Relaxed structures from a DFT study of an O vacancy in a stack of amorphous HfO2 between TiN(001) electrodes with 5.2 more O per nm²

They can include metastable forms and reference structures, such as a clean host or a free molecule. Learned potentials proposed many of the starting structures, and made any amorphous part.

A periodic cell (Hf53N65O117Ti65), relaxed in r2SCAN:
300
Lattice="10.79 0 0 0 10.79 0 0.7237 -0.3621 28.615" pbc="T T T"
Ti 3.45 3.938 0.007
N 2.093 10.198 0.014
Ti 4.338 10.666 0.044
N 3.879 1.902 0.127
Ti 10.07 3.112 0.074
N 9.673 5.204 0.066
N 2.995 6.056 0.09
N 7.2 6.873 0.125
Ti 2.49 8.135 0.074
N 8.847 9.366 0.115
N 6.338 0.248 0.205
N 10.451 1.074 0.22
N 7.975 2.71 0.218
N 1.351 3.534 0.185
N 5.534 4.405 0.192
N 0.504 7.703 0.16
N 4.753 8.561 0.15
Ti 6.38 0.266 2.24
N 8.411 0.65 2.222
Ti 10.442 1.031 2.242
N 1.768 1.48 2.179
Ti 3.89 1.906 2.226
N 5.927 2.313 2.201
Ti 7.966 2.713 2.235
N 10.065 3.143 2.193
Ti 1.367 3.539 2.25
N 3.438 3.977 2.172
Ti 5.526 4.378 2.231
N 7.596 4.806 2.189
Ti 9.657 5.236 2.243
N 0.938 5.633 2.181
Ti 3.005 6.05 2.22
N 5.102 6.475 2.183
Ti 7.203 6.882 2.236
N 9.24 7.297 2.183
Ti 0.479 7.74 2.216
N 2.591 8.138 2.161
Ti 4.706 8.555 2.205
N 6.773 8.962 2.189
Ti 8.857 9.38 2.225
N 0.098 9.79 2.233
Ti 2.118 10.208 2.203
N 4.255 10.619 2.169
Ti 1.769 1.487 4.315
N 3.848 1.905 4.335
Ti 10.066 3.143 4.312
N 1.357 3.565 4.345
Ti 3.437 3.971 4.301
N 5.509 4.388 4.333
Ti 7.589 4.803 4.336
N 9.657 5.228 4.33
Ti 0.935 5.639 4.315
N 3.015 6.054 4.31
Ti 5.091 6.471 4.339
N 7.171 6.888 4.316
N 0.521 7.722 4.331
Ti 2.604 8.144 4.309
N 4.676 8.553 4.311
Ti 6.748 8.971 4.339
N 8.824 9.383 4.339
N 2.182 10.213 4.313
Ti 4.255 10.63 4.289
N 6.336 0.249 4.354
Ti 8.41 0.664 4.373
N 10.481 1.077 4.353
Ti 5.925 2.313 4.359
N 7.994 2.732 4.352
Ti 9.243 7.311 4.358
Ti 10.889 9.806 4.382
Ti 1.361 3.561 6.433
Ti 5.511 4.346 6.426
Ti 9.67 5.204 6.433
Ti 2.992 6.025 6.404
N 5.09 6.467 6.436
Ti 7.184 6.896 6.406
Ti 0.522 7.735 6.44
Ti 4.671 8.595 6.409
Ti 2.212 10.25 6.434
N 4.26 10.633 6.44
Ti 6.307 0.264 6.472
N 8.405 0.671 6.511
Ti 10.49 1.111 6.456
N 1.772 1.507 6.487
Ti 3.843 1.903 6.461
N 5.921 2.314 6.502
Ti 8.005 2.721 6.463
N 10.075 3.158 6.468
N 3.433 3.973 6.467
N 7.585 4.81 6.477
N 0.935 5.646 6.467
N 9.243 7.321 6.493
N 2.598 8.143 6.458
N 6.735 8.973 6.503
Ti 8.791 9.417 6.455
N 10.902 9.812 6.504
N 2.987 6.029 8.437
N 10.521 1.113 8.529
N 3.827 1.918 8.507
N 7.986 2.749 8.521
N 5.547 4.365 8.541
N 9.636 5.246 8.483
Ti 5.104 6.432 8.492
N 7.167 6.892 8.462
N 4.643 8.557 8.516
N 2.212 10.241 8.493
N 6.319 0.245 8.587
N 1.373 3.578 8.553
Ti 9.188 7.367 8.633
N 0.543 7.767 8.56
Ti 2.649 8.148 8.587
N 8.789 9.398 8.56
Ti 10.934 9.855 8.642
Ti 7.629 4.832 8.675
Ti 0.955 5.635 8.709
Ti 6.654 8.94 8.744
Ti 8.419 0.667 8.822
Ti 1.765 1.531 8.813
Ti 5.936 2.313 8.815
Ti 3.403 3.98 8.84
Ti 10.066 3.163 8.896
Ti 4.229 -0.087 9.005
O 4.973 6.169 10.341
O 0.677 5.81 10.495
O 2.672 8.005 10.495
O 0.286 9.832 10.525
O 8.652 0.842 10.57
O 5.698 2.442 10.624
O 9.964 3.438 10.61
O 3.66 3.845 10.639
O 7.625 4.936 10.585
O 9.328 7.4 10.571
O 6.354 8.549 10.622
O 4.159 0.209 10.723
O 1.877 1.498 10.722
Hf 5.735 4.472 11.245
Hf 0.676 7.878 11.222
Hf 4.421 7.69 11.543
Hf 9.639 5.278 11.57
Hf 3.761 2.015 11.889
Hf 7.941 8.469 11.897
Hf 0.994 0.235 12.082
O 7.339 10.431 12.41
Hf 8.461 1.339 12.476
O 7.337 2.92 12.597
O 1.599 9.154 12.648
O 5.538 6.156 12.666
O 10.913 6.637 12.688
O 9.71 9.021 12.695
O 8.319 6.541 12.818
O 3.036 6.867 12.877
O 10.459 1.421 13.015
O 4.855 3.688 12.99
O 4.551 9.049 13.018
O 2.372 3.473 13.053
O 2.566 0.864 13.184
O 10.025 4.242 13.196
O 4.991 1.19 13.574
O 7.023 8.342 13.754
Hf 3.356 5.155 13.853
Hf 6.109 10.17 14.033
Hf 0.667 3.331 14.146
Hf 9.776 7.553 14.086
Hf 2.837 8.656 14.226
Hf 6.286 2.836 14.361
Hf 6.641 6.371 14.354
O 7.494 1.112 14.537
O 7.41 4.546 14.729
O 1.631 5.005 14.983
O 0.8 7.86 14.977
Hf 3.321 0.998 15.189
O 4.886 5.314 15.173
O 4.416 9.926 15.299
O 1.907 10.174 15.277
O 8.597 6.556 15.526
O 9.271 8.944 15.544
O 1.711 2.157 15.646
O 3.191 7.146 15.567
O 10.115 0.752 15.907
O 4.811 2.416 15.859
O 10.176 3.465 15.903
O 6.889 9.901 16.05
O 6.213 7.336 16.183
Hf 11.03 9.626 16.288
Hf 8.669 4.677 16.359
O 7.459 2.836 16.508
Hf 1.364 6.533 16.542
Hf 8.222 0.772 16.557
Hf 4.54 6.422 17.033
Hf 7.901 8.217 17.003
Hf 11.147 2.103 17.212
O 3.58 0.478 17.262
O 10.462 5.628 17.292
Hf 5.118 9.854 17.31
O 0.724 8.14 17.536
Hf 5.717 2.779 17.659
O 5.663 4.774 17.782
O 4.113 8.261 17.823
O 8.973 9.912 17.778
O 0.743 0.106 17.898
O 6.497 0.804 17.939
O 2.733 5.832 17.873
O 8.097 6.018 18.084
O 9.336 1.724 18.165
O 6.579 8.82 18.492
O 1.804 2.188 18.657
Hf 2.575 0.319 19.032
O 7.182 3.319 19.229
Hf 9.977 6.043 19.218
O 10.655 3.862 19.313
O 4.845 2.144 19.389
O 4.916 6.412 19.412
Hf 10.032 10.445 19.433
O 4.56 10.237 19.454
Hf 6.736 5.364 19.596
O 9.619 8.103 19.733
Hf 6.268 0.556 20.02
Hf 8.985 2.836 19.963
Hf 2.954 6.054 20.018
O 0.994 6.507 19.992
O 1.234 9.851 20.015
O 2.999 4.049 20.115
Hf 5.228 8.322 20.206
O 8.288 0.738 20.351
O 10.628 1.441 20.505
O 8.72 4.989 20.526
O 7.159 7.196 20.481
Hf 1.339 2.903 20.612
O 2.74 1.27 20.831
O 3.082 7.993 20.77
Hf 0.78 8.241 21.108
Hf 4.419 2.985 21.16
O 6.443 9.677 21.256
O 5.688 4.552 21.383
O 9.954 9.724 21.48
O 5.671 1.445 21.747
Hf 8.403 8.193 21.709
O 8.916 2.834 22.019
O 11.339 4.282 21.977
O 9.986 6.997 21.992
O 2.974 5.863 22.126
O 5.239 7.373 22.12
Hf 9.537 0.883 22.382
O 3.911 9.964 22.41
O 2.815 2.943 22.48
Hf 9.488 4.947 22.659
Hf 2.679 0.715 22.884
O 0.656 1.232 22.995
O 7.79 6.234 23.006
O 1.417 8.343 23.017
O 8.072 10.347 23.026
Hf 3.496 7.83 23.079
Hf 5.823 -0.14 23.211
Hf 5.938 5.636 23.177
Hf 1.985 4.699 23.48
O 4.197 1.227 24.11
O 10.908 5.713 24.16
O 6.465 3.895 24.292
O 6.705 1.263 24.426
O 9.262 3.925 24.407
O 3.905 4.425 24.364
O 9.415 1.171 24.528
O 9.658 8.764 24.512
O 6.562 9.209 24.486
O 1.881 -0.095 24.6
O 2.427 6.589 24.599
O 4.979 6.765 24.551
O 4.026 9.058 24.691
O 1.158 3.293 24.8
Hf 11.247 7.674 24.844
Hf 4.959 2.811 25.118
Hf 8.348 10.104 25.163
Hf 11.389 1.393 25.265
Hf 7.966 2.613 25.31
Hf 10.508 4.589 25.978
Hf 5.58 8.254 25.998
Hf 3.682 5.733 26.074
Hf 2.957 9.889 26.156
O 1.227 8.796 26.384
O 10.194 6.658 26.538
O 6.293 2.554 26.617
O 10.254 -0.224 26.698
O 8.088 0.919 26.708
O 2.254 1.021 26.743
O 4.066 3.754 26.744
O 8.505 4.214 26.734
O 1.7 5.213 26.73
O 7.521 8.775 26.723
O 10.616 2.647 26.79
O 5.686 6.231 26.786
O 3.59 7.771 26.806
O 4.947 10.133 26.785
Ti 11.357 9.544 28.091
Ti 9.123 0.378 28.214
Ti 6.707 1.912 28.309
Ti 10.008 6.873 28.385
Ti 8.286 4.432 28.54
Ti 2.453 1.145 28.597
Ti 1.672 5.223 28.601
Ti 5.881 6.107 28.6
Ti 7.533 8.607 28.579

A periodic cell (Hf53N65O117Ti65), relaxed in r2SCAN:
300
Lattice="10.79 0 0 0 10.79 0 0.7237 -0.3621 28.615" pbc="T T T"
Ti 3.457 3.943 0.003
N 2.096 10.206 0.013
Ti 4.344 10.675 0.045
N 3.887 1.91 0.126
Ti 10.077 3.122 0.07
N 9.68 5.213 0.069
N 3.003 6.064 0.091
N 7.207 6.881 0.125
Ti 2.496 8.146 0.071
N 8.855 9.373 0.115
N 6.345 0.256 0.206
N 10.457 1.083 0.22
N 7.982 2.721 0.218
N 1.358 3.543 0.186
N 5.541 4.414 0.193
N 0.511 7.712 0.159
N 4.759 8.57 0.15
Ti 6.385 0.273 2.239
N 8.415 0.656 2.221
Ti 10.446 1.037 2.242
N 1.773 1.486 2.179
Ti 3.896 1.913 2.225
N 5.933 2.319 2.204
Ti 7.971 2.719 2.235
N 10.071 3.149 2.193
Ti 1.373 3.545 2.25
N 3.443 3.982 2.172
Ti 5.531 4.383 2.23
N 7.601 4.812 2.189
Ti 9.663 5.243 2.243
N 0.944 5.639 2.181
Ti 3.01 6.055 2.219
N 5.107 6.481 2.183
Ti 7.208 6.888 2.236
N 9.245 7.302 2.183
Ti 0.485 7.746 2.215
N 2.597 8.144 2.16
Ti 4.71 8.561 2.203
N 6.778 8.968 2.189
Ti 8.863 9.385 2.224
N 0.103 9.796 2.233
Ti 2.122 10.214 2.202
N 4.26 10.625 2.169
Ti 1.773 1.49 4.314
N 3.851 1.908 4.335
Ti 10.07 3.146 4.312
N 1.361 3.568 4.344
Ti 3.44 3.974 4.302
N 5.512 4.391 4.332
Ti 7.593 4.806 4.336
N 9.661 5.231 4.33
Ti 0.938 5.642 4.315
N 3.018 6.056 4.309
Ti 5.095 6.474 4.338
N 7.175 6.891 4.314
N 0.525 7.725 4.33
Ti 2.608 8.147 4.308
N 4.679 8.557 4.309
Ti 6.751 8.974 4.339
N 8.827 9.386 4.337
N 2.185 10.216 4.312
Ti 4.258 10.633 4.288
N 6.34 0.252 4.354
Ti 8.414 0.667 4.372
N 10.484 1.08 4.352
Ti 5.929 2.316 4.359
N 7.998 2.734 4.351
Ti 9.246 7.313 4.358
Ti 10.893 9.809 4.381
Ti 1.364 3.56 6.432
Ti 5.512 4.346 6.426
Ti 9.671 5.204 6.433
Ti 2.994 6.025 6.402
N 5.092 6.467 6.434
Ti 7.185 6.896 6.404
Ti 0.524 7.735 6.439
Ti 4.672 8.595 6.407
Ti 2.214 10.25 6.432
N 4.263 10.634 6.438
Ti 6.31 0.264 6.471
N 8.408 0.67 6.51
Ti 10.493 1.11 6.455
N 1.774 1.507 6.486
Ti 3.845 1.902 6.461
N 5.923 2.313 6.503
Ti 8.007 2.719 6.463
N 10.078 3.158 6.468
N 3.436 3.973 6.467
N 7.586 4.81 6.477
N 0.937 5.646 6.467
N 9.244 7.321 6.491
N 2.6 8.143 6.455
N 6.737 8.973 6.501
Ti 8.793 9.417 6.454
N 10.904 9.812 6.503
N 2.987 6.028 8.435
N 10.522 1.11 8.529
N 3.826 1.914 8.507
N 7.987 2.744 8.522
N 5.547 4.362 8.542
N 9.636 5.247 8.484
Ti 5.104 6.431 8.489
N 7.167 6.89 8.46
N 4.641 8.556 8.507
N 2.213 10.239 8.492
N 6.319 0.242 8.586
N 1.375 3.576 8.551
Ti 9.187 7.365 8.626
N 0.544 7.764 8.557
Ti 2.651 8.145 8.581
N 8.79 9.395 8.557
Ti 10.937 9.852 8.636
Ti 7.628 4.828 8.669
Ti 0.956 5.634 8.703
Ti 6.65 8.937 8.738
Ti 8.423 0.662 8.822
Ti 1.766 1.526 8.814
Ti 5.937 2.307 8.813
Ti 3.403 3.977 8.835
Ti 10.068 3.16 8.889
Ti 4.228 -0.092 9.004
O 4.966 6.166 10.337
O 0.679 5.807 10.494
O 2.67 8.004 10.494
O 0.293 9.818 10.523
O 8.664 0.81 10.573
O 5.69 2.433 10.62
O 9.97 3.438 10.6
O 3.656 3.839 10.636
O 7.618 4.924 10.584
O 9.327 7.399 10.564
O 6.336 8.538 10.613
O 4.155 0.196 10.724
O 1.874 1.481 10.727
Hf 5.722 4.465 11.23
Hf 0.678 7.865 11.212
Hf 9.63 5.281 11.546
Hf 4.403 7.671 11.555
Hf 3.755 1.997 11.893
Hf 7.921 8.461 11.88
Hf 0.992 0.21 12.08
O 7.287 10.412 12.394
Hf 8.454 1.282 12.483
O 7.343 2.858 12.59
O 5.516 6.132 12.665
O 10.895 6.65 12.688
O 9.673 9.046 12.696
O 1.575 9.129 12.666
O 8.303 6.537 12.794
O 3.014 6.837 12.873
O 10.471 1.424 13.014
O 2.376 3.433 13.021
O 4.858 3.665 12.983
O 4.529 9.021 13.036
O 2.56 0.819 13.194
O 10.027 4.252 13.171
O 4.981 1.166 13.583
O 7.015 8.321 13.748
Hf 3.353 5.12 13.833
Hf 6.092 10.138 14.04
Hf 0.635 3.252 14.069
Hf 9.739 7.554 14.071
Hf 2.807 8.644 14.247
Hf 6.285 2.79 14.348
Hf 6.626 6.349 14.35
O 7.502 1.067 14.532
O 7.388 4.516 14.682
O 1.614 4.942 14.96
O 0.763 7.829 15.017
Hf 3.319 0.97 15.203
O 4.862 5.317 15.169
O 4.393 9.907 15.302
O 1.876 10.114 15.349
O 8.602 6.505 15.492
O 9.218 8.93 15.535
O 1.708 2.13 15.603
O 3.138 7.108 15.561
O 10.122 3.325 15.779
O 10.117 0.645 15.908
O 4.81 2.404 15.863
O 6.859 9.902 16.056
O 6.2 7.325 16.171
Hf 8.685 4.601 16.288
Hf 10.969 9.525 16.349
O 7.454 2.811 16.464
Hf 1.322 6.4 16.473
Hf 8.211 0.736 16.556
Hf 4.512 6.44 17.028
Hf 7.888 8.175 17.02
Hf 11.151 2.019 17.147
O 10.472 5.377 17.221
O 3.575 0.486 17.271
Hf 5.108 9.857 17.319
Hf 5.742 2.814 17.648
O 11.126 7.854 17.572
O 5.686 4.815 17.759
O 4.052 8.285 17.771
O 8.965 9.888 17.801
O 0.741 0.029 17.905
O 6.514 0.824 17.946
O 2.688 5.853 17.874
O 9.354 1.743 18.138
O 8.135 6.161 18.052
O 6.547 8.806 18.484
O 1.773 2.16 18.629
Hf 2.57 0.313 19.043
Hf 10.054 6.119 19.084
O 7.258 3.411 19.151
O 4.904 2.193 19.391
O 10.709 3.914 19.361
O 4.913 6.448 19.395
O 4.567 10.253 19.456
Hf 10.02 10.458 19.465
Hf 6.783 5.435 19.57
O 9.61 8.149 19.844
Hf 9.029 2.899 19.938
Hf 6.277 0.582 20.024
Hf 2.956 6.083 20.029
O 0.99 6.54 20.048
O 1.232 9.853 20.031
O 3.014 4.068 20.096
Hf 5.237 8.345 20.242
O 8.293 0.783 20.345
O 10.634 1.471 20.502
O 8.782 5.097 20.467
O 7.151 7.241 20.494
Hf 1.352 2.932 20.594
O 2.756 1.291 20.816
O 3.099 8.012 20.787
Hf 4.443 3.03 21.154
Hf 0.768 8.268 21.159
O 6.461 9.711 21.261
O 5.726 4.586 21.355
O 9.97 9.79 21.523
Hf 8.422 8.225 21.718
O 5.678 1.478 21.75
O 8.926 2.903 21.987
O 0.583 4.3 21.992
O 3.013 5.868 22.127
O 10.013 7.072 22.113
O 5.258 7.401 22.135
Hf 9.541 0.94 22.384
O 3.931 9.991 22.411
O 2.85 2.958 22.481
Hf 9.518 4.993 22.644
Hf 2.695 0.744 22.877
O 0.666 1.266 22.997
O 7.799 6.243 22.993
O 1.448 8.381 23.049
O 8.076 10.399 23.036
Hf 3.514 7.846 23.094
Hf 5.836 -0.105 23.216
Hf 5.953 5.649 23.169
Hf 2.007 4.711 23.485
O 4.207 1.239 24.119
O 10.936 5.723 24.171
O 6.48 3.917 24.291
O 6.708 1.303 24.433
O 9.275 3.958 24.395
O 3.928 4.441 24.367
O 9.422 1.211 24.533
O 9.664 8.8 24.533
O 6.57 9.241 24.491
O 1.897 -0.068 24.595
O 2.446 6.6 24.6
O 4.998 6.781 24.553
O 4.035 9.073 24.695
O 1.182 3.308 24.806
Hf 11.245 7.694 24.834
Hf 4.975 2.824 25.116
Hf 8.354 10.138 25.168
Hf 11.402 1.413 25.261
Hf 7.98 2.653 25.308
Hf 10.522 4.607 25.974
Hf 5.59 8.27 25.997
Hf 3.696 5.746 26.074
Hf 2.962 9.906 26.153
O 1.232 8.813 26.378
O 10.201 6.671 26.539
O 6.305 2.583 26.619
O 10.252 -0.206 26.7
O 8.087 0.944 26.716
O 2.257 1.033 26.745
O 4.072 3.762 26.744
O 8.517 4.232 26.734
O 1.71 5.226 26.732
O 7.528 8.79 26.725
O 10.625 2.664 26.789
O 5.695 6.243 26.787
O 3.599 7.782 26.806
O 4.952 10.147 26.787
Ti 11.363 9.553 28.088
Ti 9.131 0.387 28.216
Ti 6.721 1.919 28.298
Ti 10.014 6.883 28.384
Ti 8.294 4.443 28.542
Ti 2.457 1.153 28.598
Ti 1.68 5.231 28.6
Ti 5.887 6.114 28.6
Ti 7.539 8.614 28.577

A periodic cell (Hf53N65O117Ti65), relaxed in r2SCAN:
300
Lattice="10.79 0 0 0 10.79 0 0.7237 -0.3621 28.615" pbc="T T T"
Ti 3.52 3.965 0.008
N 2.205 10.247 0.033
Ti 4.354 10.71 0.03
N 3.941 1.944 0.11
Ti 10.118 3.152 0.075
N 9.71 5.22 0.077
N 3.054 6.122 0.079
N 7.242 6.906 0.108
Ti 2.67 8.179 0.094
N 8.902 9.401 0.068
N 6.397 0.284 0.184
N 10.504 1.084 0.178
N 8.036 2.719 0.221
N 1.397 3.577 0.189
N 5.583 4.412 0.15
N 0.565 7.739 0.18
N 4.796 8.598 0.154
Ti 6.429 0.297 2.216
N 8.459 0.672 2.24
Ti 10.484 1.065 2.22
N 1.816 1.51 2.173
Ti 3.945 1.939 2.218
N 5.976 2.339 2.221
Ti 8.01 2.718 2.22
N 10.113 3.164 2.197
Ti 1.419 3.575 2.242
N 3.492 4.005 2.161
Ti 5.577 4.395 2.219
N 7.639 4.825 2.184
Ti 9.7 5.251 2.24
N 0.989 5.662 2.178
Ti 3.064 6.082 2.216
N 5.156 6.498 2.172
Ti 7.244 6.911 2.225
N 9.286 7.321 2.171
Ti 0.54 7.745 2.221
N 2.656 8.167 2.171
Ti 4.772 8.584 2.212
N 6.824 8.992 2.169
Ti 8.882 9.412 2.212
N 0.152 9.811 2.16
Ti 2.198 10.245 2.213
N 4.312 10.653 2.169
N 10.528 1.091 4.342
Ti 1.812 1.506 4.31
N 3.894 1.924 4.333
Ti 10.108 3.156 4.312
N 1.402 3.583 4.341
Ti 3.488 3.988 4.295
N 5.555 4.404 4.327
Ti 7.63 4.816 4.331
N 9.701 5.244 4.329
Ti 0.979 5.656 4.318
N 3.063 6.07 4.31
Ti 5.144 6.483 4.338
N 7.215 6.905 4.31
Ti 9.282 7.325 4.348
N 0.568 7.738 4.33
Ti 2.654 8.164 4.299
N 4.726 8.572 4.317
Ti 6.794 8.99 4.327
N 8.87 9.398 4.328
N 2.23 10.231 4.316
Ti 4.302 10.655 4.289
N 6.384 0.266 4.351
Ti 8.459 0.678 4.37
Ti 5.976 2.331 4.362
N 8.04 2.746 4.352
Ti 0.151 9.819 4.356
Ti 1.403 3.574 6.433
Ti 5.55 4.359 6.427
Ti 9.711 5.212 6.433
Ti 3.031 6.038 6.407
N 5.13 6.477 6.439
Ti 7.224 6.912 6.406
Ti 0.558 7.74 6.435
Ti 4.715 8.603 6.412
Ti 8.832 9.426 6.449
Ti 2.252 10.255 6.431
N 4.301 10.644 6.441
Ti 6.35 0.267 6.478
N 8.448 0.678 6.508
Ti 10.532 1.118 6.454
N 1.812 1.515 6.484
Ti 3.884 1.913 6.465
N 5.962 2.322 6.504
Ti 8.047 2.724 6.468
N 10.116 3.165 6.467
N 3.474 3.984 6.464
N 7.624 4.818 6.477
N 0.975 5.655 6.472
N 9.282 7.329 6.486
N 2.639 8.152 6.461
N 6.777 8.982 6.493
N 10.942 9.82 6.492
N 3.028 6.033 8.447
N 10.557 1.113 8.531
N 3.862 1.922 8.507
N 8.024 2.748 8.525
N 5.58 4.369 8.538
N 9.67 5.25 8.485
Ti 5.14 6.436 8.506
N 7.203 6.895 8.461
N 4.674 8.562 8.51
N 2.244 10.24 8.499
N 6.356 0.247 8.586
N 1.412 3.583 8.557
Ti 9.223 7.37 8.636
N 0.571 7.767 8.553
Ti 2.678 8.153 8.602
N 8.824 9.396 8.55
Ti 7.661 4.832 8.678
Ti 0.985 5.642 8.72
Ti 10.97 9.849 8.651
Ti 8.457 0.663 8.834
Ti 1.8 1.531 8.815
Ti 5.972 2.315 8.815
Ti 3.441 3.985 8.847
Ti 6.686 8.935 8.78
Ti 10.105 3.167 8.894
Ti 4.264 -0.09 9.006
O 5.046 6.174 10.366
O 0.697 5.813 10.51
O 2.672 7.988 10.509
O 0.291 9.805 10.537
O 8.673 0.79 10.584
O 5.726 2.435 10.62
O 10.015 3.44 10.604
O 3.704 3.853 10.648
O 7.645 4.905 10.596
O 9.333 7.382 10.581
O 6.374 8.533 10.607
O 4.19 0.198 10.723
O 1.909 1.478 10.723
Hf 5.757 4.445 11.266
Hf 0.665 7.853 11.265
Hf 9.64 5.26 11.578
Hf 4.367 7.615 11.608
Hf 3.784 1.981 11.909
Hf 7.916 8.399 11.928
Hf 1.026 0.206 12.077
O 7.287 10.344 12.412
Hf 8.47 1.21 12.515
O 7.369 2.785 12.62
O 5.445 6.064 12.748
O 10.871 6.62 12.721
O 9.657 8.966 12.748
O 1.573 9.121 12.676
O 8.279 6.475 12.832
O 2.98 6.81 12.9
O 10.496 1.395 13.011
O 2.405 3.403 12.997
O 4.887 3.603 13.006
O 4.522 8.994 13.04
O 2.587 0.8 13.194
O 10.026 4.232 13.208
O 4.995 1.111 13.611
Hf 3.414 5.074 13.82
O 6.989 8.256 13.798
Hf 0.674 3.243 14.062
Hf 9.69 7.472 14.142
Hf 6.087 10.084 14.068
Hf 2.8 8.631 14.277
Hf 6.3 2.69 14.387
O 7.534 0.978 14.527
Hf 6.588 6.294 14.461
O 7.306 4.442 14.703
O 1.667 4.916 14.943
O 0.751 7.803 15.015
Hf 3.324 0.929 15.22
O 4.818 5.304 15.26
O 4.375 9.868 15.323
O 1.851 10.096 15.347
O 1.716 2.103 15.584
O 8.512 6.43 15.589
O 3.157 7.153 15.623
O 9.21 8.869 15.578
O 10.122 3.162 15.735
O 10.081 0.557 15.939
O 4.766 2.379 15.893
O 6.807 9.921 16.098
Hf 8.699 4.425 16.267
O 6.168 7.31 16.263
O 7.37 2.67 16.443
Hf 1.357 6.402 16.448
Hf 10.972 9.47 16.38
Hf 8.166 0.692 16.579
O 10.51 5.328 17.044
Hf 11.158 1.93 17.093
Hf 4.513 6.437 17.125
Hf 7.869 8.204 17.085
O 3.509 0.454 17.282
Hf 5.062 9.868 17.381
O 11.151 7.818 17.596
Hf 5.655 2.773 17.709
O 4.011 8.291 17.849
O 0.781 -0.008 17.913
O 5.734 4.787 17.874
O 2.662 5.845 17.906
O 8.962 9.863 17.863
O 6.453 0.812 18.009
O 9.35 1.684 18.187
O 8.39 4.379 18.26
O 8.291 6.812 18.456
O 1.676 2.188 18.644
O 6.485 8.87 18.561
Hf 10.019 5.832 18.924
Hf 2.574 0.394 19.112
O 4.515 2.1 19.276
Hf 9.979 -0.136 19.447
O 10.67 3.938 19.411
O 4.889 6.494 19.423
O 4.54 10.297 19.533
Hf 6.87 5.524 19.609
O 6.783 2.959 19.68
Hf 8.831 2.948 19.867
Hf 2.864 6.198 20.011
O 0.829 6.601 20.008
Hf 6.229 0.72 20.114
O 2.92 4.183 20.144
Hf 5.244 8.397 20.249
O 1.087 10.016 20.203
O 8.265 0.831 20.463
O 10.525 1.597 20.591
Hf 1.281 3.031 20.596
O 8.668 5.092 20.585
O 7.087 7.33 20.67
O 9.54 9.092 20.659
O 2.991 8.09 20.776
O 2.596 1.4 20.873
Hf 4.434 3.111 21.048
Hf 0.628 8.277 21.164
O 5.634 4.726 21.362
O 6.379 9.822 21.449
O 5.391 1.474 21.819
O 8.766 3.052 22.018
O 11.304 4.325 22.047
O 2.854 6.002 22.136
O 9.846 7.101 22.056
Hf 8.173 8.271 22.138
O 5.13 7.476 22.167
Hf 9.488 1.218 22.408
O 3.677 10.058 22.395
O 2.951 3.071 22.552
Hf 9.435 5.075 22.642
Hf 2.632 0.901 22.888
O 8.721 10.222 22.906
O 0.63 1.35 23.027
Hf 3.363 7.941 23.048
O 1.275 8.42 23.049
O 7.684 6.294 23.138
Hf 5.822 5.701 23.172
Hf 5.557 -0.208 23.3
Hf 1.941 4.803 23.503
O 6.328 3.823 24.193
O 10.915 5.8 24.196
O 6.76 9.096 24.204
O 6.919 0.978 24.269
O 4.164 1.227 24.252
O 9.173 4.079 24.419
O 3.86 4.631 24.392
O 9.387 1.423 24.509
O 1.852 -0.061 24.6
O 2.409 6.778 24.635
O 4.942 6.872 24.564
O 9.562 8.646 24.628
O 4.218 9.26 24.598
O 1.142 3.366 24.81
Hf 11.217 7.735 24.97
Hf 4.747 2.942 25.12
Hf 8.411 10.247 25.051
Hf 7.839 2.706 25.209
Hf 11.359 1.425 25.291
Hf 5.678 8.335 25.895
Hf 10.477 4.62 25.966
Hf 3.679 5.894 26.095
Hf 2.997 9.984 26.131
O 10.134 -0.028 26.441
O 6.158 2.519 26.462
O 1.238 8.932 26.531
O 10.197 6.673 26.583
O 2.337 1.092 26.729
O 8.021 1.106 26.727
O 8.477 4.164 26.739
O 1.708 5.319 26.733
O 7.529 8.93 26.666
O 10.694 2.716 26.819
O 4.027 3.892 26.764
O 5.74 6.339 26.76
O 3.656 7.912 26.765
O 5.01 10.187 26.763
Ti 9.27 0.383 28.07
Ti 6.8 1.891 28.164
Ti 10.004 6.912 28.418
Ti 0.827 9.357 28.399
Ti 8.323 4.429 28.547
Ti 7.584 8.681 28.535
Ti 2.489 1.184 28.586
Ti 1.711 5.286 28.593
Ti 5.945 6.15 28.567
